Relaxed structures from a DFT study of an O vacancy near the interface of amorphous Al2O3 on amorphous InGaZn4O7

They can include metastable forms and reference structures, such as a clean host or a free molecule. Learned potentials proposed many of the starting structures, and made any amorphous part.

A periodic cell (Al104Ga22In22O309Zn88), relaxed in HSE06:
545
Lattice="11 11 0 -11 11 0 0 0 25.5228" pbc="T T T"
Zn 3.68 4.357 0.012
Al -7.37 12.35 0.046
Al 3.613 12.354 -0.001
O -5.403 14.726 0.074
O 5.482 14.844 0.149
Zn 3.55 15.386 0.051
Zn 0.568 1.352 0.188
O -2.408 7.762 0.175
Zn 0.59 12.4 0.215
In -2.971 16.7 0.242
O -2.367 18.792 0.163
Al -0.284 4.593 0.323
Zn 2.317 6.931 0.297
Zn -5.902 8.63 0.37
Zn 5.133 8.606 0.362
Zn 2.209 18.006 0.405
Zn -0.443 7.893 0.454
Ga -4.381 11.476 0.52
Ga 6.649 11.469 0.495
Al -0.379 15.603 0.453
Zn -0.434 18.966 0.468
O -3.999 9.709 0.571
O 7.016 9.706 0.551
In -3.393 5.83 0.674
O 3.222 8.831 0.73
O -7.785 8.86 0.763
O 3.071 5.593 1.383
O -4.972 7.196 1.413
O 6.065 7.203 1.373
Zn 8.626 13.28 1.407
O 3.004 16.626 1.413
Zn -2.34 13.169 1.558
O 3.96 12.838 1.668
O -7.026 12.864 1.697
O -0.552 1.575 1.818
O -0.489 12.514 1.866
O -3.221 3.97 2.046
O -0.09 4.491 2.099
O 0.898 7.583 2.093
In 7.742 8.343 2.099
In -3.231 8.445 2.115
O -4.159 12.285 2.134
O 6.874 12.349 2.092
O 0.925 18.609 2.053
O -0.038 15.459 2.193
Zn 4.56 6.509 2.33
In -5.188 14.196 2.259
In 5.728 14.178 2.254
O -3.121 14.766 2.308
Zn -6.517 6.516 2.372
Zn 1.434 5.691 2.541
O -2.34 6.567 2.539
Zn -8.599 8.923 2.62
Zn 2.418 8.87 2.587
Zn 1.411 16.714 2.624
Zn -0.208 10.843 2.823
Zn 10.736 10.92 2.803
O -2.116 17.7 2.785
O -1.463 20.414 2.886
O -1.438 9.338 2.957
O -9.307 10.691 3.034
O 1.736 10.652 3.002
Ga 3.086 11.936 3.04
Ga -7.928 11.961 3.05
Zn 0.363 2.809 3.143
Zn 0.372 13.76 3.221
O -6.07 15.864 3.284
O 4.889 15.864 3.296
Zn -0.46 7.687 3.545
Zn -0.529 18.712 3.512
In -2.042 4.815 3.63
O -7.191 7.9 3.621
O 3.831 7.879 3.602
O 6.967 9.543 3.605
O -4.021 9.55 3.649
In -2.019 15.821 3.702
O 2.193 2.444 3.798
O -6.601 10.985 3.847
O 4.437 11 3.837
Zn 6.338 11.61 3.836
O 2.227 13.417 3.819
Zn -4.703 11.619 3.881
O 2 5.443 4.425
Zn -5.7 8.927 4.445
Zn 5.306 8.928 4.431
O -5.51 13.527 4.383
O 5.558 13.531 4.359
Ga 8.646 9.969 4.546
O 1.994 16.443 4.484
In 3.506 3.835 4.589
Ga -2.34 9.998 4.6
In 3.478 14.837 4.643
O -0.764 3.414 4.665
Zn -5.221 5.708 4.823
O -0.703 11.137 4.795
O 10.284 11.142 4.795
O -0.745 14.341 4.755
Zn -5.225 16.72 4.831
O 0.914 19.338 4.828
O 0.953 8.363 4.873
O -1.02 6.308 5.018
Zn 2.644 7.293 5.062
Zn 2.62 18.302 5.084
Zn -10.002 10.284 5.233
O -1.008 17.215 5.205
O -3.399 5.008 5.274
Zn 1.004 10.296 5.297
O -3.315 11.42 5.344
O 7.679 11.379 5.344
O -3.423 16.003 5.316
O -4.64 7.354 5.565
O 6.365 7.362 5.575
In 0.423 4.829 5.715
Zn -6.736 11.47 5.73
Zn 4.285 11.478 5.713
O -2.046 19.589 5.731
O -2.063 8.622 5.797
In 0.431 15.792 5.801
Ga -2.861 6.854 5.904
Zn -1.55 12.581 5.904
Ga -2.855 17.837 5.919
Zn 9.413 12.476 5.96
O 4.643 4.65 6.079
O 4.674 15.634 6.085
O -5.897 9.739 6.199
O 5.074 9.726 6.2
O -8.589 11.216 6.213
O 2.439 11.23 6.22
In -4.551 14.22 6.182
In 6.468 14.213 6.178
In -0.241 7.917 6.593
In -0.246 18.876 6.585
O 1.795 3.576 6.698
O 1.864 14.573 6.713
O 3.256 7.711 6.847
Zn -4.35 10.808 6.907
Zn 6.634 10.78 6.9
O 3.256 18.728 6.854
Zn 1.512 1.66 7.018
O -5.619 12.45 7.034
O 5.392 12.45 7.026
Zn 1.547 12.658 7.062
O -2.814 13.434 7.145
O 8.199 13.436 7.142
Zn -5.662 8.13 7.232
Zn 5.338 8.104 7.217
O 0.574 6.149 7.421
O 0.755 9.485 7.447
Zn -8.222 9.584 7.445
Zn 2.824 9.582 7.431
O 0.737 20.451 7.446
O 0.614 17.147 7.489
O -0.294 1.451 7.615
O -0.28 12.477 7.601
O -2.259 6.892 7.731
O -2.261 17.921 7.754
Zn 4.691 5.112 7.967
Zn 4.705 16.112 7.97
Zn 2.337 6.782 8.241
O -4.74 15.037 8.198
O 6.276 15.038 8.189
Zn 2.359 17.792 8.264
O -4.222 9.651 8.45
Ga 1.971 3.831 8.54
O 5.607 6.75 8.546
O -5.391 6.757 8.543
O 6.773 9.656 8.457
Zn -1.303 13.85 8.541
Zn -1.292 2.85 8.552
Zn 0.049 10.826 8.638
Zn -6.768 12.175 8.578
Zn 4.249 12.181 8.578
Ga 1.996 14.837 8.566
Zn 0.05 21.799 8.639
Zn -3.678 5.628 8.833
Zn -4.011 13.349 8.792
Zn 6.996 13.355 8.8
Zn -3.678 16.625 8.832
O -7.16 10.292 8.927
O 3.85 10.301 8.933
O -8.432 13.124 8.925
O 2.581 13.119 8.929
Zn -0.741 5.714 8.955
Zn -0.725 16.72 8.985
O 3.125 5.116 9.127
In -2.663 8.509 9.126
In 8.328 8.512 9.139
O 3.154 16.117 9.142
O -2.191 15.466 9.341
O 0.403 4.01 9.443
O -2.201 4.464 9.351
O 0.422 15 9.458
O -1.482 10.118 9.696
O 9.514 10.116 9.708
O 2.36 7.741 9.86
O -5.32 12.4 9.937
O 5.685 12.413 9.945
O 2.381 18.727 9.895
Zn -5.289 10.238 10.088
Zn 5.707 10.245 10.092
O -2.439 13.036 10.077
O 8.561 13.042 10.083
O -0.539 7.122 10.271
O -9.823 10.953 10.254
O 1.176 10.959 10.254
O -0.53 18.119 10.308
O -3.452 7.096 10.414
Zn -5.461 7.279 10.405
Zn 5.535 7.283 10.401
O -3.458 18.095 10.427
In -8.143 9.612 10.696
In 2.854 9.615 10.69
Ga -2.425 11.365 10.818
Ga 8.573 11.37 10.821
In -8.864 12.688 10.987
In 2.142 12.688 10.992
Ga -2.577 3.68 11.11
Ga 1.096 7.267 11.07
Ga -2.568 14.675 11.101
Ga 1.108 18.258 11.098
Zn 3.473 5.111 11.222
O -6.228 8.848 11.25
O 4.765 8.847 11.248
Zn 3.482 16.107 11.236
Zn 0.405 4.406 11.4
Zn -0.207 9.966 11.393
O -3.814 10.383 11.368
O 7.177 10.399 11.377
Ga -5.591 13.47 11.389
Ga 5.401 13.475 11.405
O -4.386 14.888 11.354
O 6.607 14.893 11.373
Zn 0.414 15.393 11.413
Zn -0.208 20.969 11.403
O 3.703 14.185 11.539
O -7.285 14.19 11.557
Zn -2.008 6.956 11.725
Zn -2.01 17.966 11.735
O -7.531 11.316 11.826
O 3.47 11.313 11.834
O -1.404 4.936 11.857
O 4.942 6.149 11.949
O -1.399 15.926 11.85
O -6.049 6.146 11.955
O 1.71 5.779 12.063
O 1.201 8.813 12.055
O 1.718 16.762 12.084
O 1.203 19.816 12.065
O 0.728 2.658 12.167
O -1.204 11.414 12.175
O 9.797 11.427 12.172
O 0.727 13.641 12.174
O -1.591 8.64 12.665
O -1.601 19.657 12.679
Zn -4.531 5.297 12.793
Zn -4.523 16.306 12.759
O -2.547 2.635 12.899
O -2.539 13.63 12.891
Zn -6.275 7.851 12.982
Zn 4.726 7.858 12.981
Zn -3.251 9.577 13.023
Zn 7.745 9.604 13.032
Ga -0.819 1.976 13.125
O -5.377 12.62 13.125
O 5.615 12.637 13.148
Ga -0.816 12.961 13.125
Al -6.893 11.539 13.422
Al 4.099 11.551 13.431
O -3.008 6.235 13.632
O -3 17.242 13.609
Zn 0.026 8.597 13.706
Zn 0.022 19.588 13.704
Zn -1.336 5.296 13.807
Zn -1.328 16.29 13.794
O 3.006 7.556 13.897
O 3.008 18.532 13.901
Al 2.008 6.093 14.034
Zn -6.725 14.277 14.003
O -4.67 8.325 14.111
O 6.334 8.341 14.112
Ga -3.906 13.423 14.092
Ga 7.101 13.427 14.119
Zn 4.284 14.262 14.095
Al 2.003 17.072 14.054
Zn 1.553 2.698 14.158
O 2.707 4.451 14.242
Zn 1.541 13.697 14.177
O 0.227 17.677 14.249
O 0.233 6.684 14.26
O -6.783 9.99 14.341
O -7.821 12.671 14.288
O 3.163 12.671 14.302
O -4.841 15.07 14.309
O 2.691 15.423 14.283
O 0.18 1.257 14.433
O -0.465 3.747 14.4
O 4.215 10.005 14.351
O -0.448 14.743 14.389
O 6.161 15.067 14.357
O 0.164 12.266 14.463
O -3.789 10.627 14.608
O 7.197 10.659 14.621
O 1.231 9.656 14.868
O 1.235 20.636 14.861
Al -3.445 7.318 14.981
Al -8.149 8.926 14.952
Al 2.846 8.943 14.959
Al -3.43 18.331 14.954
Al -5.215 9.76 15.247
Al 5.775 9.785 15.252
Al -10.643 11.01 15.567
Al 0.358 11.024 15.602
O -3.253 12.884 15.749
O 7.793 12.904 15.772
O -1.988 7.836 15.868
O -1.978 18.84 15.856
O 4.346 5.71 16.002
O 1.845 6.038 16.02
O -1.298 10.431 15.976
O 9.702 10.429 15.962
Al -2.885 11.186 15.974
Al 8.122 11.198 15.985
Al -5.136 15.768 16.021
O 4.323 16.692 16.026
O 1.813 17.023 16.03
Al -0.249 3.785 16.115
Al 2.969 4.436 16.141
Al 0.204 6.719 16.08
O -6.44 14.254 16.13
Al -0.283 14.771 16.108
Al 5.874 15.784 16.069
Al 0.175 17.708 16.069
O -4.213 6.386 16.237
O 4.553 14.255 16.186
Al 2.935 15.435 16.184
O -4.148 17.359 16.221
O 1.484 3.273 16.263
O 1.441 14.284 16.361
O -5.689 11.163 16.545
O -0.951 16.423 16.542
O -0.893 5.433 16.596
O -7.827 8.419 16.599
O 3.162 8.434 16.605
O 5.285 11.193 16.581
O -4.645 8.914 16.704
O 6.33 8.927 16.695
O -3.613 4.173 16.984
Al -1.288 8.973 16.978
O -3.665 15.145 16.951
Al -1.28 19.976 16.974
O 0.314 8.205 17.085
O -10.118 11.552 17.072
O 0.865 11.57 17.114
Al -6.196 12.785 17.07
O 0.313 19.188 17.081
O -1.161 2.886 17.25
Al 4.788 12.806 17.153
O -1.226 13.854 17.21
Al 3.459 6.51 17.376
Al -2.563 16.439 17.412
Al 3.494 17.517 17.402
Al 1.598 2.012 17.527
Al -2.455 5.379 17.543
Al -3.112 13.528 17.497
Al 7.947 13.55 17.523
Al 1.53 13.036 17.648
O -3.281 11.046 17.726
O 7.719 11.034 17.725
Al -4.585 7.467 17.79
Al 6.367 7.505 17.78
Al 1.905 8.672 17.849
Al 1.906 19.663 17.83
O 3.072 4.734 17.926
O -7.735 12.536 17.922
Al -4.937 10.256 17.969
Al 6.059 10.284 17.979
O 3.226 12.588 18.008
O 3.063 15.739 17.962
O -4.881 13.33 18.18
O 6.15 13.361 18.216
O -5.984 6.573 18.44
O 4.976 6.612 18.415
O -3.256 17.66 18.513
O -3.226 6.608 18.57
O 2.38 7.2 18.623
O 2.421 18.22 18.641
O -1.534 9.458 18.677
O -1.522 20.465 18.666
O -8.803 10.046 18.837
O 1.083 2.953 18.921
O 2.207 10.056 18.857
Al -0.927 14.114 19.027
O -1.878 15.631 19.008
Al -0.81 3.087 19.103
O -1.826 4.593 19.094
O -5.016 8.834 19.079
O 5.965 8.857 19.071
O -2.285 12.938 19.11
O 8.769 12.924 19.093
O 0.896 13.901 19.076
Al -2.09 11.166 19.234
Al 8.927 11.164 19.233
Al -7.69 11.353 19.238
O -5.935 11.13 19.317
O 5.077 11.17 19.337
Al 3.318 11.357 19.276
Al 2.498 4.188 19.471
Al 2.656 15.319 19.577
Al -5.303 14.11 19.684
Al 5.765 14.111 19.742
Al 5.164 5.953 20.041
O -4.589 15.71 19.964
Al -2.867 16.701 20.022
O -4.529 4.708 20.068
O 1.136 5.293 20.071
Al -5.768 5.964 20.079
Al -1.006 8.524 20.065
O -7.085 14.098 20.09
O 3.971 14.136 20.12
O 1.179 16.32 20.058
Al -1.015 19.553 20.074
Al -2.803 5.636 20.153
O 0.721 8.446 20.168
O -0.346 11.308 20.246
O 0.715 19.431 20.151
Al 2.026 6.958 20.332
O 10.666 11.279 20.256
Al 2.011 18.033 20.346
Al -9.833 10.172 20.42
Al 1.162 10.178 20.428
O -1.715 18.05 20.429
O -1.664 7.011 20.462
O 7.75 10.826 20.55
O 3.567 5.576 20.626
Al -5.952 8.663 20.573
Al 5.042 8.654 20.562
O -3.259 10.831 20.561
O 3.616 16.592 20.648
O -8.561 11.438 20.778
Al -4.915 11.365 20.836
O 2.433 11.44 20.811
O -0.467 3.041 20.941
Al 6.105 11.363 20.881
O -7.68 8.348 20.986
O 3.319 8.328 20.961
O -5.101 13.086 21.115
O -5.134 7.182 21.201
O 5.867 7.162 21.157
O 5.898 13.085 21.17
O -0.749 14.145 21.159
Al 0.586 4.359 21.427
Al 0.655 15.325 21.355
O -1.5 9.202 21.639
O 5.282 10.001 21.65
O -1.474 20.228 21.644
Al -0.254 1.443 21.67
O -5.684 10.003 21.661
Al -0.27 12.392 21.688
Al -6.754 13.631 21.833
O -2.627 16.45 21.831
Al 4.248 13.653 21.866
O 2.21 3.757 22.042
O -2.613 5.556 22.022
O 2.228 14.753 22.01
O 1.846 6.635 22.126
O 1.857 17.649 22.134
Al -1.964 7.302 22.188
Al -2.627 10.469 22.229
Al 8.415 10.516 22.216
Al -1.969 18.197 22.176
O -10.048 10.083 22.34
O 0.884 10.172 22.37
Al 3.308 5.325 22.5
O -1.755 12.095 22.549
O 9.234 12.152 22.523
Al -1.819 15.082 22.456
Al 3.297 16.354 22.526
Al -8.651 11.326 22.572
Al 2.33 11.356 22.609
Al 2.999 8.058 22.729
Al -8.016 8.071 22.762
O -7.033 12.14 22.75
O 3.931 12.186 22.807
O -6.232 15.062 22.788
O 4.704 15.092 22.846
O 1.074 1.627 22.921
O 1.039 12.698 22.9
O -0.166 15.795 22.883
O -0.2 4.826 22.955
O 7.673 7.846 23.028
O -3.354 7.931 23.02
O -4.154 11.328 23.027
O 6.831 11.338 22.964
O 4.229 6.82 23.136
Al -5.015 7.222 23.097
Al 5.989 7.196 23.059
O -6.78 6.827 23.17
O -0.549 7.508 23.25
O -0.547 18.476 23.203
Al -2.033 4.592 23.341
O -3.235 14.332 23.34
Al -0.399 20.3 23.326
Al -0.396 9.321 23.388
O 3.248 9.845 23.445
Al 5.069 10.549 23.382
Al -5.928 10.569 23.386
O 7.559 14.394 23.404
O -7.746 9.841 23.476
Al 7.89 12.671 23.544
Al 0.83 6.365 23.635
Al -3.045 12.589 23.637
Al 0.812 17.354 23.648
Al 1.668 3.274 23.773
Al 1.567 14.326 23.779
O 8.95 9.948 23.87
O -2.047 9.952 23.899
Al -4.858 15.166 23.944
O 5.777 8.86 24.044
Al 6.046 15.221 24.018
O 2.316 5.093 24.077
O -5.243 8.863 24.079
O 2.241 16.091 24.067
O -4.459 16.837 24.138
O -4.458 5.88 24.23
O 1.951 7.869 24.186
O 1.938 18.848 24.231
Al 7.714 8.879 24.542
Al -3.292 8.879 24.567
O -7.97 13.727 24.749
O 2.885 13.752 24.821
Al -8.876 9.58 24.994
Al 2.124 9.559 24.983
O 0.304 20.545 25.03
O 0.405 3.171 25.078
O -1.901 4.753 25.117
O 0.305 9.514 25.079
O -5.961 11.39 25.08
O 5.049 11.41 25.061
O 0.23 14.21 25.07
O -2.975 12.458 25.348
O 8.004 12.468 25.261
O 0.377 6.156 25.401
O 2.163 11.328 25.408
O 0.247 17.127 25.387
O -8.821 11.327 25.489
